Relaxed crystal structures

CdIn6Sb4Se4 (F-43m), relaxed in r2SCAN+rVV10:
{"group": "F-43m", "cell": {"a": 12.625}, "sites": [["Cd", "4b", 0.5, 0.5, 0.5], ["In", "24g", 0.0072, 0.25, 0.25], ["Sb", "16e", 0.6229, 0.6229, 0.6229], ["Se", "16e", 0.126, 0.126, 0.126]]}

CdIn6As4Se4 (F-43m), relaxed in r2SCAN+rVV10:
{"group": "F-43m", "cell": {"a": 12.038}, "sites": [["Cd", "4b", 0.5, 0.5, 0.5], ["In", "24g", -0.0021, 0.25, 0.25], ["As", "16e", 0.623, 0.623, 0.623], ["Se", "16e", 0.1197, 0.1197, 0.1197]]}

In2SnSe4 (P-3m1), relaxed in r2SCAN:
{"group": "P-3m1", "cell": {"a": 4.18, "c": 14.057}, "sites": [["Sn", "1b", 0, 0, 0.5], ["In", "2d", "1/3", "2/3", 0.1996], ["Se", "2d", "1/3", "2/3", 0.3791], ["Se", "2d", "1/3", "2/3", 0.8821]]}

In2SnTe2Se2 (P-3m1), relaxed in r2SCAN+rVV10:
{"group": "P-3m1", "cell": {"a": 4.364, "c": 14.232}, "sites": [["Sn", "1b", 0, 0, 0.5], ["In", "2d", "1/3", "2/3", 0.2119], ["Se", "2d", "1/3", "2/3", 0.3884], ["Te", "2d", "1/3", "2/3", 0.8811]]}

HgCdIn4Se8 (F-43m), relaxed in r2SCAN:
{"group": "F-43m", "cell": {"a": 11.456}, "sites": [["Cd", "4a", 0, 0, 0], ["Hg", "4c", 0.25, 0.25, 0.25], ["In", "16e", 0.6254, 0.6254, 0.6254], ["Se", "16e", 0.3849, 0.3849, 0.3849], ["Se", "16e", 0.8658, 0.8658, 0.8658]]}

NaAgIn2Se4 (R-3m), relaxed in r2SCAN:
{"group": "R-3m", "cell": {"a": 3.979, "c": 40.795}, "sites": [["Ag", "3a", 0, 0, 0], ["Na", "3b", 0, 0, 0.5], ["In", "6c", 0, 0, 0.2521], ["Se", "6c", 0, 0, 0.3757], ["Se", "6c", 0, 0, 0.1191]]}

KAgIn2Se4 (R-3m), relaxed in r2SCAN+rVV10:
{"group": "R-3m", "cell": {"a": 3.998, "c": 42.333}, "sites": [["Ag", "3a", 0, 0, 0], ["K", "3b", 0, 0, 0.5], ["In", "6c", 0, 0, 0.2564], ["Se", "6c", 0, 0, 0.3731], ["Se", "6c", 0, 0, 0.1128]]}

NaAgIn2Se4 (R-3m), relaxed in r2SCAN+rVV10:
{"group": "R-3m", "cell": {"a": 3.959, "c": 40.463}, "sites": [["Ag", "3a", 0, 0, 0], ["Na", "3b", 0, 0, 0.5], ["In", "6c", 0, 0, 0.2521], ["Se", "6c", 0, 0, 0.3755], ["Se", "6c", 0, 0, 0.1194]]}

NaAgIn2Se4 (R3m), relaxed in r2SCAN+rVV10:
{"group": "R3m", "cell": {"a": 3.97, "c": 42.22}, "sites": [["In", "3a", 0, 0, 0], ["In", "3a", 0, 0, 0.1695], ["Ag", "3a", 0, 0, 0.4087], ["Na", "3a", 0, 0, 0.5834], ["Se", "3a", 0, 0, 0.7053], ["Se", "3a", 0, 0, 0.4683], ["Se", "3a", 0, 0, 0.8737], ["Se", "3a", 0, 0, 0.2976]]}

NaAgIn2Se4 (P2/m), relaxed in r2SCAN+rVV10:
{"group": "P2/m", "cell": {"a": 6.867, "b": 3.947, "c": 7.08, "beta": 107.82}, "sites": [["In", "1a", 0, 0, 0], ["In", "1e", 0.5, 0.5, 0], ["Na", "1f", 0, 0.5, 0.5], ["Ag", "1g", 0.5, 0, 0.5], ["Se", "2m", 0.7281, 0, 0.238], ["Se", "2n", 0.2409, 0.5, 0.2275]]}

NaAgIn2Se4 (P2/c), relaxed in r2SCAN+rVV10:
{"group": "P2/c", "cell": {"a": 7.111, "b": 7.902, "c": 6.852, "beta": 108.57}, "sites": [["In", "2e", 0, 0.1239, 0.25], ["In", "2e", 0, 0.6272, 0.25], ["Ag", "2f", 0.5, 0.8733, 0.25], ["Na", "2f", 0.5, 0.3727, 0.25], ["Se", "4g", 0.2357, 0.8799, 0.4901], ["Se", "4g", 0.2289, 0.3711, 0.4955]]}
